Relaxed structures from a DFT study of these cases:
- HfCl4 adsorbed on a full inhibitor layer of (dimethylamino)trimethylsilane (bound by SiMe3(NMe2) + H* → SiC3H9* + C2H7N; 2.8 per nm²) on Cu2O(100) with 5.6 bridging OH per nm² (a model of copper's native oxide)
- the reaction HfCl4 → HfCl3* + Cl* at a full inhibitor layer of (dimethylamino)trimethylsilane (bound by SiMe3(NMe2) + H* → SiC3H9* + C2H7N; 2.8 per nm²) on Cu2O(100) with 5.6 bridging OH per nm² (a model of copper's native oxide)
- the reaction O-H* + HfCl4 → O-HfCl3* + HCl at a full inhibitor layer of (dimethylamino)trimethylsilane (bound by SiMe3(NMe2) + H* → SiC3H9* + C2H7N; 2.8 per nm²) on Cu2O(100) with 5.6 bridging OH per nm² (a model of copper's native oxide)
- the reaction O-[C3H9Si]* + HfCl4 → O-HfCl3* + [C3H9Si]Cl at a full inhibitor layer of (dimethylamino)trimethylsilane (bound by SiMe3(NMe2) + H* → SiC3H9* + C2H7N; 2.8 per nm²) on Cu2O(100) with 5.6 bridging OH per nm² (a model of copper's native oxide)
- HfCl4 adsorbed on a full inhibitor layer of (dimethylamino)trimethylsilane (bound by SiMe3(NMe2) + H* → SiC3H9* + C2H7N; 2.8 per nm²), less one molecule per cell, on Cu2O(100) with 5.6 bridging OH per nm² (a model of copper's native oxide)
- the reaction HfCl4 → HfCl3* + Cl* at a full inhibitor layer of (dimethylamino)trimethylsilane (bound by SiMe3(NMe2) + H* → SiC3H9* + C2H7N; 2.8 per nm²), less one molecule per cell, on Cu2O(100) with 5.6 bridging OH per nm² (a model of copper's native oxide)
- the reaction O-H* + HfCl4 → O-HfCl3* + HCl at a full inhibitor layer of (dimethylamino)trimethylsilane (bound by SiMe3(NMe2) + H* → SiC3H9* + C2H7N; 2.8 per nm²), less one molecule per cell, on Cu2O(100) with 5.6 bridging OH per nm² (a model of copper's native oxide)
- the reaction O-[C3H9Si]* + HfCl4 → O-HfCl3* + [C3H9Si]Cl at a full inhibitor layer of (dimethylamino)trimethylsilane (bound by SiMe3(NMe2) + H* → SiC3H9* + C2H7N; 2.8 per nm²), less one molecule per cell, on Cu2O(100) with 5.6 bridging OH per nm² (a model of copper's native oxide)

They can include metastable forms and reference structures, such as a clean host or a free molecule. Learned potentials proposed many of the starting structures, and made any amorphous part.

A slab (C12Cu64H48O40Si4), relaxed in r2SCAN+rVV10 with the first 56 atoms held:
168
Lattice="11.9648 0 0 0 11.9648 0 0 0 25" pbc="T T F"
H 2.984 0.804 6.008
H 8.967 0.816 6.012
H 5.975 3.802 6.002
H 11.955 3.81 6.005
H 2.991 6.791 6.003
H 8.97 6.787 6
H 5.982 9.79 6.003
H 11.963 9.783 6.015
O 5.976 2.989 6.521
O 11.957 2.994 6.521
O 2.989 5.976 6.522
O 8.971 5.975 6.521
O 5.98 8.975 6.521
O 11.962 8.967 6.53
O 2.984 11.954 6.526
O 8.966 11.963 6.525
Cu 1.565 0.014 7.71
Cu 4.402 0.014 7.711
Cu 7.549 0.019 7.712
Cu 10.384 0.017 7.71
Cu 1.411 3.013 7.706
Cu 4.558 3.011 7.706
Cu 7.394 3.013 7.707
Cu 10.54 3.014 7.707
Cu 1.57 6.001 7.707
Cu 4.406 5.999 7.708
Cu 7.552 5.999 7.706
Cu 10.388 6.001 7.708
Cu 1.416 8.988 7.714
Cu 4.563 8.997 7.707
Cu 7.397 8.995 7.708
Cu 10.542 8.988 7.713
O 5.975 0.001 8.656
O 2.984 2.989 8.651
O 8.967 2.991 8.653
O 5.98 5.982 8.652
O 11.962 5.983 8.652
O 2.992 8.972 8.655
O 8.968 8.971 8.656
O 11.957 11.963 8.655
Cu 2.983 1.487 9.713
Cu 5.978 1.505 9.71
Cu 8.969 1.488 9.714
Cu 11.959 1.503 9.708
Cu 2.985 4.491 9.708
Cu 5.98 4.481 9.716
Cu 8.97 4.493 9.71
Cu 11.96 4.482 9.714
Cu 2.989 7.469 9.715
Cu 5.978 7.486 9.708
Cu 8.969 7.469 9.718
Cu 11.961 7.485 9.71
Cu 2.986 10.476 9.71
Cu 5.977 10.463 9.717
Cu 8.969 10.476 9.71
Cu 11.958 10.46 9.715
O 3.011 -0.001 10.792
O 5.947 2.991 10.791
O 11.938 2.99 10.787
O 3.022 5.978 10.785
O 8.991 5.975 10.791
O 5.957 8.969 10.788
O 11.895 8.97 10.786
O 9.022 11.96 10.79
Cu 4.529 0.001 11.839
Cu 4.447 9.008 11.835
Cu 1.538 0.008 11.896
Cu 7.435 2.949 11.861
Cu 10.443 2.947 11.854
Cu 1.459 2.985 11.864
Cu 4.448 2.995 11.857
Cu 1.533 5.992 11.862
Cu 4.523 5.978 11.854
Cu 7.514 5.963 11.885
Cu 10.496 5.969 11.853
Cu 1.419 9.019 11.851
Cu 7.431 8.954 11.88
Cu 10.402 8.951 11.86
Cu 7.541 11.945 11.876
Cu 10.512 11.96 11.874
O 8.937 2.894 12.909
O 2.952 3.002 12.929
O 0.035 5.992 12.919
O 6.015 5.969 12.941
O 8.916 8.928 12.949
O 2.933 9.07 12.876
O 6.032 11.951 12.916
O 0.039 0.013 12.955
Cu 5.906 4.355 13.826
Cu 9.008 4.472 13.834
Cu 3.023 4.616 13.812
Cu 9.033 7.316 13.835
Cu 3.013 7.489 13.791
Cu 11.869 7.586 13.831
Cu 5.922 10.338 13.81
Cu 9.071 1.344 13.886
Cu 3.101 1.433 13.87
Cu 5.936 1.545 13.886
Cu 11.949 1.609 13.871
Cu 0.028 4.439 13.901
Cu 5.919 7.543 13.889
Cu 11.863 10.417 13.91
Cu 9.054 10.509 13.877
Cu 3.106 10.616 13.851
O 5.77 2.961 15.046
O 9.066 5.882 15.021
O 3.064 6.072 14.965
O 11.693 8.976 15.039
O 3.255 0.033 15.077
O 11.922 3.022 15.066
O 5.792 8.964 15.057
O 9.256 11.904 15.081
H 4.158 0.034 15.425
H 3.921 6.079 15.414
H 9.926 5.869 15.463
H 8.538 11.896 15.725
H 2.876 3.347 16.246
H 8.775 8.948 16.19
H 6.64 11.581 16.164
H 8.592 3.347 16.308
H 6.304 5.655 16.328
H 2.582 8.518 16.305
H 1.441 0.59 16.379
H 0.243 6.346 16.416
Si 0.471 2.86 16.636
Si 6.138 3.187 16.644
H 8.066 7.384 16.595
Si 0.144 8.822 16.636
Si 6.322 9.135 16.615
H 2.187 10.222 16.581
H 11.668 0.535 16.727
H 2.014 4.809 16.724
C 8.037 8.451 16.829
H 8.147 1.73 16.864
C 2.092 3.736 16.905
C 1.947 9.198 16.882
C 0.641 1.041 16.972
C 7.925 2.794 16.976
C 5.815 4.982 17.04
H 4.738 5.174 17.039
C 6.28 10.968 17
H 10.664 6.883 17.128
C 11.745 7.051 17.115
H 10.422 10.589 17.082
H 4.244 1.643 17.207
H 5.253 11.283 17.204
H 4.597 7.488 17.346
H 10.634 4.427 17.386
C 11.075 9.966 17.698
C 5.056 2.129 17.752
C 11.174 3.58 17.812
C 5.175 8.282 17.82
H 2.42 3.586 17.938
H 8.357 8.578 17.867
H 2.209 9.087 17.938
H 6.87 11.217 17.887
H 0.858 0.851 18.029
H 8.181 3.072 18.002
H 6.182 5.237 18.038
H 10.438 2.825 18.091
H 0.156 6.815 18.114
H 4.464 8.99 18.247
H 5.635 1.356 18.257
H 11.702 10.631 18.293
H 10.444 9.396 18.382
H 4.594 2.752 18.52
H 5.737 7.83 18.641
H 11.664 3.93 18.725

A slab (C12Cl4Cu64H48HfO40Si4), relaxed in r2SCAN+rVV10 with the first 56 atoms held:
173
Lattice="11.9648 0 0 0 11.9648 0 0 0 30" pbc="T T F"
H 2.984 0.804 6.008
H 8.967 0.816 6.012
H 5.975 3.802 6.002
H 11.955 3.81 6.005
H 2.991 6.791 6.003
H 8.97 6.787 6
H 5.982 9.79 6.003
H 11.963 9.783 6.015
O 5.976 2.989 6.521
O 11.957 2.994 6.521
O 2.989 5.976 6.522
O 8.971 5.975 6.521
O 5.98 8.975 6.521
O 11.962 8.967 6.53
O 2.984 11.954 6.526
O 8.966 11.963 6.525
Cu 1.565 0.014 7.71
Cu 4.402 0.014 7.711
Cu 7.549 0.019 7.712
Cu 10.384 0.017 7.71
Cu 1.411 3.013 7.706
Cu 4.558 3.011 7.706
Cu 7.394 3.013 7.707
Cu 10.54 3.014 7.707
Cu 1.57 6.001 7.707
Cu 4.406 5.999 7.709
Cu 7.552 5.999 7.706
Cu 10.388 6.001 7.708
Cu 1.416 8.988 7.714
Cu 4.563 8.997 7.707
Cu 7.397 8.995 7.708
Cu 10.542 8.988 7.713
O 5.975 0.001 8.656
O 2.984 2.989 8.651
O 8.967 2.991 8.653
O 5.98 5.982 8.652
O 11.962 5.983 8.652
O 2.992 8.972 8.655
O 8.968 8.971 8.656
O 11.957 11.963 8.655
Cu 2.983 1.487 9.713
Cu 5.978 1.505 9.71
Cu 8.969 1.488 9.714
Cu 11.959 1.503 9.708
Cu 2.985 4.491 9.708
Cu 5.98 4.481 9.716
Cu 8.97 4.493 9.71
Cu 11.96 4.482 9.714
Cu 2.989 7.469 9.715
Cu 5.978 7.486 9.708
Cu 8.969 7.469 9.718
Cu 11.961 7.485 9.71
Cu 2.986 10.476 9.71
Cu 5.977 10.463 9.717
Cu 8.969 10.476 9.71
Cu 11.958 10.46 9.715
O 2.91 -0.001 10.807
O 5.985 2.993 10.784
O 11.885 2.986 10.771
O 2.989 5.976 10.789
O 9.112 5.976 10.799
O 5.87 8.972 10.768
O 11.87 8.97 10.78
O 9.139 11.963 10.795
Cu 4.489 0.042 11.788
Cu 7.618 0.034 11.832
Cu 1.424 2.956 11.806
Cu 4.451 2.996 11.802
Cu 4.533 6.008 11.814
Cu 7.599 6.002 11.846
Cu 7.353 8.942 11.831
Cu 4.358 9.014 11.816
Cu 10.351 8.964 11.825
Cu 7.464 3.018 11.874
Cu 10.408 2.986 11.857
Cu 10.621 6.048 11.895
Cu 1.535 6.073 11.923
Cu 1.376 9.004 11.869
Cu 10.601 11.756 11.936
Cu 1.49 11.768 12.003
O 6.055 0.072 12.795
O 2.928 2.988 12.834
O 6.068 6.058 12.859
O 8.838 8.925 12.881
O 2.872 9.054 12.907
O 8.94 3.017 12.962
O 0.102 6.21 13.065
O 0.04 11.468 13.139
Cu 0.001 1.314 13.645
Cu 11.795 8.044 13.645
Cu 5.88 4.433 13.721
Cu 0.066 4.489 13.742
Cu 3.065 4.592 13.733
Cu 3.091 7.419 13.725
Cu 5.859 10.417 13.677
Cu 3.132 1.42 13.772
Cu 9.213 1.41 13.817
Cu 5.922 1.629 13.785
Cu 9.289 4.59 13.848
Cu 9.277 7.414 13.835
Cu 5.852 7.623 13.814
Cu 9.066 10.507 13.782
Cu 3.175 10.623 13.826
O 0.035 2.893 14.664
Cu 11.69 10.343 14.651
O 3.232 6.012 14.936
O 9.552 11.904 14.875
O 3.348 0.063 15.012
O 5.769 3.052 14.956
O 9.471 6.005 15.018
O 5.654 9.064 14.95
H 4.147 5.994 15.251
H 4.247 0.093 15.363
H 10.342 6.019 15.437
H 0.801 5.925 15.676
H 1.928 9.068 15.691
H 8.783 9.388 15.716
H 1.238 0.271 15.809
H 9.226 11.88 15.789
H 2.981 2.754 15.936
H 8.802 2.962 15.898
H 3.607 8.536 15.94
H 8.142 7.762 16.019
H 6.461 11.851 15.964
H 7.365 5.563 16.07
Si 0.518 2.62 16.237
H 11.816 7.363 16.162
H 11.5 0.392 16.358
H 8.03 1.463 16.447
H 2.327 4.335 16.37
C 2.663 8.753 16.439
C 8.117 8.802 16.357
Si 6.367 9.377 16.43
O 11.515 9.689 16.368
C 0.546 0.788 16.476
C 2.229 3.266 16.545
Si 6.406 3.309 16.473
H 5.653 5.683 16.507
C 0.487 6.544 16.521
C 8.084 2.539 16.608
C 6.585 5.15 16.715
C 6.123 11.196 16.775
H 5.059 11.374 16.96
H 10.622 4.106 17.051
H 2.818 9.604 17.105
H 11.882 5.939 17.227
H 4.73 1.728 17.434
Si 1.954 7.306 17.365
H 8.534 8.807 17.361
H 0.874 0.574 17.495
C 11.294 3.36 17.478
H 8.484 2.689 17.613
H 2.477 3.069 17.592
H 3.742 5.564 17.577
H 5.343 7.437 17.617
H 6.858 5.384 17.749
H 6.653 11.495 17.681
C 5.311 2.577 17.796
H 10.674 2.565 17.898
C 5.589 8.468 17.859
Cl 9.366 11.579 18.054
H 4.609 3.311 18.193
C 3.08 6.116 18.242
H 4.695 8.956 18.245
Hf 11.134 9.965 18.187
H 11.832 3.822 18.309
H 5.929 2.224 18.626
H 6.327 8.437 18.667
H 2.464 5.389 18.776
H 3.684 6.647 18.978
Cl 1.098 8.234 19.087
Cl 9.838 8.301 19.295
Cl 0.48 11.345 19.627

A slab (C9Cl3Cu64H39HfO40Si3), relaxed in r2SCAN+rVV10 with the first 56 atoms held:
159
Lattice="11.9648 0 0 0 11.9648 0 0 0 30" pbc="T T F"
H 2.984 0.804 6.008
H 8.967 0.816 6.012
H 5.975 3.802 6.002
H 11.955 3.81 6.005
H 2.991 6.791 6.003
H 8.97 6.787 6
H 5.982 9.79 6.003
H 11.963 9.783 6.015
O 5.976 2.989 6.521
O 11.957 2.994 6.521
O 2.989 5.976 6.522
O 8.971 5.975 6.521
O 5.98 8.975 6.521
O 11.962 8.967 6.53
O 2.984 11.954 6.526
O 8.966 11.963 6.525
Cu 1.565 0.014 7.71
Cu 4.402 0.014 7.711
Cu 7.549 0.019 7.712
Cu 10.384 0.017 7.71
Cu 1.411 3.013 7.706
Cu 4.558 3.011 7.706
Cu 7.394 3.013 7.707
Cu 10.54 3.014 7.707
Cu 1.57 6.001 7.707
Cu 4.406 5.999 7.709
Cu 7.552 5.999 7.706
Cu 10.388 6.001 7.708
Cu 1.416 8.988 7.714
Cu 4.563 8.997 7.707
Cu 7.397 8.995 7.708
Cu 10.542 8.988 7.713
O 5.975 0.001 8.656
O 2.984 2.989 8.651
O 8.967 2.991 8.653
O 5.98 5.982 8.652
O 11.962 5.983 8.652
O 2.992 8.972 8.655
O 8.968 8.971 8.656
O 11.957 11.963 8.655
Cu 2.983 1.487 9.713
Cu 5.978 1.505 9.71
Cu 8.969 1.488 9.714
Cu 11.959 1.503 9.708
Cu 2.985 4.491 9.708
Cu 5.98 4.481 9.716
Cu 8.97 4.493 9.71
Cu 11.96 4.482 9.714
Cu 2.989 7.469 9.715
Cu 5.978 7.486 9.708
Cu 8.969 7.469 9.718
Cu 11.961 7.485 9.71
Cu 2.986 10.476 9.71
Cu 5.977 10.463 9.717
Cu 8.969 10.476 9.71
Cu 11.958 10.46 9.715
O 5.966 2.991 10.793
O 11.922 2.992 10.786
O 2.968 5.978 10.792
O 8.976 5.977 10.795
O 5.952 8.97 10.784
O 11.888 8.969 10.792
O 3.11 11.963 10.784
O 9.005 11.96 10.791
Cu 1.457 2.985 11.845
Cu 4.442 8.982 11.825
Cu 10.546 11.948 11.802
Cu 1.606 11.958 11.832
Cu 4.598 0.02 11.881
Cu 7.557 0.019 11.922
Cu 4.467 2.997 11.858
Cu 7.434 2.961 11.894
Cu 10.431 2.98 11.865
Cu 4.468 5.943 11.863
Cu 7.488 5.937 11.873
Cu 1.462 6.004 11.854
Cu 10.464 5.991 11.882
Cu 7.412 8.95 11.886
Cu 10.403 8.947 11.882
Cu 1.414 8.998 11.86
O 8.935 2.929 12.945
O 2.956 2.994 12.904
O 5.981 5.907 12.919
O 2.939 9.03 12.878
O 0.093 11.925 12.857
O 6.075 0.055 12.999
O 11.953 6.056 12.962
O 8.896 8.93 12.951
Cu 9.312 1.356 13.817
Cu 0.08 1.554 13.789
Cu 2.836 4.577 13.825
Cu 2.841 7.468 13.823
Cu 5.8 7.506 13.801
Cu 0.012 10.367 13.844
Cu 3.054 1.428 13.862
Cu 5.78 1.658 13.878
Cu 9.075 4.496 13.884
Cu 11.963 4.458 13.882
Cu 9.026 7.353 13.878
Cu 11.915 7.666 13.879
Cu 5.86 10.412 13.864
Cu 9.213 10.491 13.851
Cu 3.05 10.572 13.864
Cu 5.809 4.402 13.955
O 2.596 6.03 14.936
O 5.616 8.941 14.941
O 9.717 11.893 14.928
O 0.041 2.975 14.966
O 9.04 5.924 15.043
O 3.148 0.013 15.056
O 5.626 3.017 15.147
O 11.853 9.045 15.138
H 4.021 11.962 15.47
H 9.813 5.964 15.623
H 3.218 6.031 15.674
H 9.23 11.917 15.762
H 7.161 0.58 16.051
H 8.36 1.879 16.114
H 11.846 0.422 16.528
H 8.209 9.014 16.455
H 1.615 0.764 16.569
C 7.49 1.453 16.625
Si 0.23 2.836 16.611
H 2.516 3.756 16.627
H 4.935 6.45 16.568
H 7.773 7.31 16.602
Si 5.776 8.757 16.581
Si 6.154 2.759 16.699
H 7.534 4.818 16.701
H 9.997 3.995 16.898
H 3.607 7.605 16.9
C 0.648 1.062 16.978
H 1.336 5.027 16.969
C 7.539 8.314 16.964
Hf 11.681 8.993 17.009
C 4.651 7.36 17.107
H 5.93 11.171 17.132
H 4.099 1.436 17.23
C 1.59 3.983 17.164
H 4.243 10.614 17.159
C 6.88 4.314 17.419
C 5.271 10.346 17.412
C 10.589 3.274 17.468
H 7.803 1.12 17.619
H 9.976 2.383 17.609
Cl 11.04 6.819 17.595
H 6.109 5.019 17.731
C 4.739 2.152 17.752
Cl 10.137 10.518 17.895
H 7.765 8.354 18.032
Cl 1.785 9.44 17.966
H 0.65 0.864 18.054
H 4.104 2.978 18.075
H 1.778 3.869 18.235
H 4.737 7.15 18.177
H 7.482 4.073 18.3
H 10.773 3.708 18.454
H 5.319 10.249 18.501
H 5.12 1.657 18.649

A slab (C9Cl4Cu64H40HfO40Si3), relaxed in r2SCAN+rVV10 with the first 56 atoms held:
161
Lattice="11.9648 0 0 0 11.9648 0 0 0 27.5" pbc="T T F"
H 2.984 0.804 6.008
H 8.967 0.816 6.012
H 5.975 3.802 6.002
H 11.955 3.81 6.005
H 2.991 6.791 6.003
H 8.97 6.787 6
H 5.982 9.79 6.003
H 11.963 9.783 6.015
O 5.976 2.989 6.521
O 11.957 2.994 6.521
O 2.989 5.976 6.522
O 8.971 5.975 6.521
O 5.98 8.975 6.521
O 11.962 8.967 6.53
O 2.984 11.954 6.526
O 8.966 11.963 6.525
Cu 1.565 0.014 7.71
Cu 4.402 0.014 7.711
Cu 7.549 0.019 7.711
Cu 10.384 0.017 7.71
Cu 1.411 3.013 7.706
Cu 4.558 3.011 7.706
Cu 7.394 3.013 7.707
Cu 10.54 3.014 7.707
Cu 1.57 6.001 7.706
Cu 4.406 5.999 7.708
Cu 7.552 5.999 7.706
Cu 10.388 6.001 7.708
Cu 1.416 8.988 7.714
Cu 4.563 8.997 7.706
Cu 7.397 8.995 7.708
Cu 10.542 8.988 7.713
O 5.975 0.001 8.656
O 2.984 2.989 8.651
O 8.967 2.991 8.653
O 5.98 5.982 8.652
O 11.962 5.983 8.652
O 2.992 8.972 8.655
O 8.968 8.971 8.656
O 11.957 11.963 8.655
Cu 2.983 1.487 9.713
Cu 5.978 1.505 9.71
Cu 8.969 1.488 9.714
Cu 11.959 1.503 9.708
Cu 2.985 4.491 9.708
Cu 5.98 4.481 9.716
Cu 8.97 4.493 9.71
Cu 11.96 4.482 9.714
Cu 2.989 7.469 9.715
Cu 5.978 7.486 9.708
Cu 8.969 7.469 9.718
Cu 11.961 7.485 9.71
Cu 2.986 10.476 9.71
Cu 5.977 10.463 9.717
Cu 8.969 10.476 9.71
Cu 11.958 10.46 9.715
O 2.94 0.003 10.792
O 0.057 2.991 10.778
O 6.037 2.991 10.785
O 2.993 5.973 10.788
O 9.056 5.972 10.792
O 5.91 8.971 10.792
O 11.917 8.971 10.791
O 8.909 11.962 10.788
Cu 7.57 2.984 11.807
Cu 4.498 6.021 11.847
Cu 7.551 6.03 11.846
Cu 1.424 11.932 11.839
Cu 1.482 3.021 11.936
Cu 4.542 2.977 11.85
Cu 10.596 2.976 11.926
Cu 1.528 6.022 11.896
Cu 10.562 5.996 11.868
Cu 7.395 8.921 11.877
Cu 10.409 8.935 11.852
Cu 1.427 8.993 11.887
Cu 4.406 8.995 11.863
Cu 4.423 11.944 11.874
Cu 7.41 11.892 11.868
Cu 10.395 11.926 11.871
O 9.048 2.884 12.895
O 3.045 3.057 12.904
O 6.027 6.097 12.868
O 8.905 8.845 12.915
O 5.907 11.877 12.945
O 11.9 11.961 12.91
O 0.065 6.016 12.981
O 2.919 9.017 12.956
Cu 0.121 1.768 13.67
Cu 0.003 4.194 13.695
Cu 6.113 4.48 13.722
Cu 8.784 1.293 13.81
Cu 6.113 1.522 13.801
Cu 3.161 4.656 13.814
Cu 8.832 10.425 13.845
Cu 2.768 1.54 13.885
Cu 9.246 4.427 13.868
Cu 9.144 7.288 13.869
Cu 2.93 7.445 13.913
Cu 5.732 7.572 13.92
Cu 11.896 7.605 13.879
Cu 5.69 10.315 13.899
Cu 11.827 10.404 13.857
Cu 2.779 10.59 13.907
O 6.35 3.029 14.814
O 2.743 0.102 15.018
O 9.283 5.852 15.03
O 11.677 9.015 15.041
O 8.599 11.838 14.998
O 2.863 5.997 15.087
O 5.421 8.931 15.109
H 10.107 5.891 15.532
O 0.725 4.463 15.603
H 1.434 5.152 15.556
H 9.313 11.895 15.648
H 2.023 0.151 15.662
Cl 11.046 2.031 15.667
H 3.53 6.036 15.783
H 8.337 9.234 16.095
H 5.783 5.622 16.35
H 3.785 3.223 16.413
H 6.22 11.553 16.389
Si 6.232 3.174 16.473
H 4.356 1.572 16.642
H 7.496 5.286 16.586
H 7.862 7.595 16.556
H 2.29 8.323 16.627
Si 5.93 9.127 16.684
Si 11.906 9.061 16.683
H 2.227 10.085 16.701
C 7.728 8.653 16.797
C 4.526 2.609 16.938
C 6.49 4.974 16.88
H 11.748 6.625 16.89
H 11.349 11.467 16.874
H 7.527 1.121 17.002
H 8.553 2.557 16.983
H 4.596 11.175 16.975
C 1.758 9.169 17.072
C 5.654 10.922 17.081
H 10.163 7.368 17.201
H 9.927 10.458 17.22
C 7.574 2.174 17.277
Hf 0.479 3.462 17.3
H 4.397 7.248 17.359
C 11.237 7.466 17.37
C 11.007 10.547 17.358
H 8.122 8.818 17.805
Cl 1.473 1.408 17.933
C 4.946 8.049 17.858
H 4.317 2.695 18.007
H 6.369 5.161 17.95
H 5.964 11.178 18.098
H 1.919 9.128 18.152
H 7.508 2.246 18.366
Cl 2.039 4.889 18.36
H 11.417 7.366 18.443
H 4.213 8.64 18.408
H 11.193 10.669 18.429
Cl 10.518 4.048 18.47
H 5.609 7.574 18.584

A slab (C9Cl4Cu64H40HfO40Si3), relaxed in r2SCAN+rVV10 with the first 56 atoms held:
161
Lattice="11.9648 0 0 0 11.9648 0 0 0 27.5" pbc="T T F"
H 2.984 0.804 6.008
H 8.967 0.816 6.012
H 5.975 3.802 6.002
H 11.955 3.81 6.005
H 2.991 6.791 6.003
H 8.97 6.787 6
H 5.982 9.79 6.003
H 11.963 9.783 6.015
O 5.976 2.989 6.521
O 11.957 2.994 6.521
O 2.989 5.976 6.522
O 8.971 5.975 6.521
O 5.98 8.975 6.521
O 11.962 8.967 6.53
O 2.984 11.954 6.526
O 8.966 11.963 6.525
Cu 1.565 0.014 7.71
Cu 4.402 0.014 7.711
Cu 7.549 0.019 7.711
Cu 10.384 0.017 7.71
Cu 1.411 3.013 7.706
Cu 4.558 3.011 7.706
Cu 7.394 3.013 7.707
Cu 10.54 3.014 7.707
Cu 1.57 6.001 7.706
Cu 4.406 5.999 7.708
Cu 7.552 5.999 7.706
Cu 10.388 6.001 7.708
Cu 1.416 8.988 7.714
Cu 4.563 8.997 7.706
Cu 7.397 8.995 7.708
Cu 10.542 8.988 7.713
O 5.975 0.001 8.656
O 2.984 2.989 8.651
O 8.967 2.991 8.653
O 5.98 5.982 8.652
O 11.962 5.983 8.652
O 2.992 8.972 8.655
O 8.968 8.971 8.656
O 11.957 11.963 8.655
Cu 2.983 1.487 9.713
Cu 5.978 1.505 9.71
Cu 8.969 1.488 9.714
Cu 11.959 1.503 9.708
Cu 2.985 4.491 9.708
Cu 5.98 4.481 9.716
Cu 8.97 4.493 9.71
Cu 11.96 4.482 9.714
Cu 2.989 7.469 9.715
Cu 5.978 7.486 9.708
Cu 8.969 7.469 9.718
Cu 11.961 7.485 9.71
Cu 2.986 10.476 9.71
Cu 5.977 10.463 9.717
Cu 8.969 10.476 9.71
Cu 11.958 10.46 9.715
O 2.866 0.003 10.789
O 0.077 2.99 10.771
O 6.027 2.992 10.783
O 2.957 5.973 10.791
O 9.055 5.975 10.791
O 5.969 8.969 10.789
O 11.956 8.971 10.797
O 8.928 11.962 10.789
Cu 7.569 2.996 11.791
Cu 4.471 5.978 11.838
Cu 7.544 5.982 11.838
Cu 7.391 11.935 11.819
Cu 4.367 11.959 11.841
Cu 1.489 3.001 11.942
Cu 4.542 2.958 11.861
Cu 10.612 2.99 11.908
Cu 1.493 6.027 11.907
Cu 10.551 6.023 11.876
Cu 7.46 8.926 11.868
Cu 1.482 8.988 11.88
Cu 4.465 8.985 11.851
Cu 10.474 8.955 11.894
Cu 1.369 11.918 11.87
Cu 10.385 11.9 11.911
O 6.009 5.98 12.845
O 9.062 2.928 12.866
O 3.046 3.015 12.918
O 8.957 8.903 12.938
O 2.987 9.002 12.943
O 5.871 11.937 12.873
O 0.035 6.047 13.005
O 11.867 11.906 12.98
Cu 0.112 1.754 13.651
Cu 0.021 4.196 13.669
Cu 8.723 1.345 13.766
Cu 6.086 1.535 13.812
Cu 6.138 4.405 13.769
Cu 9.217 4.478 13.841
Cu 3.127 4.606 13.832
Cu 5.838 10.362 13.828
Cu 8.682 10.468 13.85
Cu 2.761 1.5 13.902
Cu 9.126 7.347 13.894
Cu 2.948 7.422 13.886
Cu 5.873 7.499 13.857
Cu 0.081 10.348 13.922
Cu 2.827 10.563 13.91
Cu 0.092 7.615 13.956
O 6.388 2.983 14.896
O 8.346 11.914 14.935
O 2.754 0.063 15.037
O 9.265 5.893 15.021
O 5.738 8.927 14.982
O 2.838 5.977 15.061
O 0.216 8.997 15.168
H 1.395 5.187 15.55
H 10.107 5.915 15.496
Cl 10.93 2.115 15.58
O 0.67 4.514 15.6
H 2.02 0.089 15.666
H 8.955 11.963 15.684
H 3.477 6.046 15.782
H 6.145 5.567 16.318
H 9.716 10.3 16.345
H 3.809 3.328 16.462
Si 6.256 3.106 16.554
Si 5.721 8.996 16.642
H 6.045 11.415 16.573
H 10.998 11.499 16.642
H 4.274 1.642 16.685
H 3.461 7.985 16.744
H 4.335 11.048 16.749
H 7.74 5.057 16.834
H 7.714 7.55 16.804
Si 11.833 9.166 16.784
H 8.499 2.22 17.05
C 4.505 2.666 16.99
C 6.673 4.871 16.978
H 10.12 7.383 17.025
C 10.585 10.539 16.964
H 11.774 6.728 17.092
H 8.134 9.238 17.12
H 2.124 10.17 17.147
C 5.334 10.759 17.083
H 7.293 0.931 17.187
H 4.707 6.793 17.206
Hf 0.375 3.486 17.265
C 4.401 7.839 17.281
C 7.381 8.468 17.295
C 7.486 1.984 17.383
C 11.131 7.558 17.4
C 1.401 9.612 17.747
Cl 1.352 1.401 17.829
H 6.416 5.122 18.011
H 10.249 10.648 17.999
H 4.288 2.753 18.056
H 1.903 8.723 18.13
H 5.407 10.951 18.157
H 4.202 8.027 18.339
Cl 10.385 4.065 18.394
Cl 1.911 4.869 18.405
H 7.348 8.274 18.371
H 7.457 2.137 18.466
H 11.081 7.528 18.492
H 1.135 10.238 18.602
